Relaxed crystal structures

Mg4SiS6 (Cc), relaxed in r2SCAN+rVV10:
{"group": "Cc", "cell": {"a": 12.033, "b": 6.836, "c": 12.105, "beta": 110.72}, "sites": [["Mg", "4a", 0, 0.0873, 0], ["Mg", "4a", 0.1329, 0.3149, 0.3485], ["Mg", "4a", 0.3186, 0.3832, 0.6918], ["Mg", "4a", 0.3488, 0.1106, 0.0049], ["Si", "4a", 0.0687, 0.2237, 0.7532], ["S", "4a", 0.1146, 0.4733, 0.6747], ["S", "4a", 0.1383, 0.0309, 0.2063], ["S", "4a", 0.1442, 0.2727, 0.9378], ["S", "4a", 0.3227, 0.2432, 0.5075], ["S", "4a", 0.3824, 0.2696, 0.1983], ["S", "4a", 0.4508, 0.277, 0.8874]]}
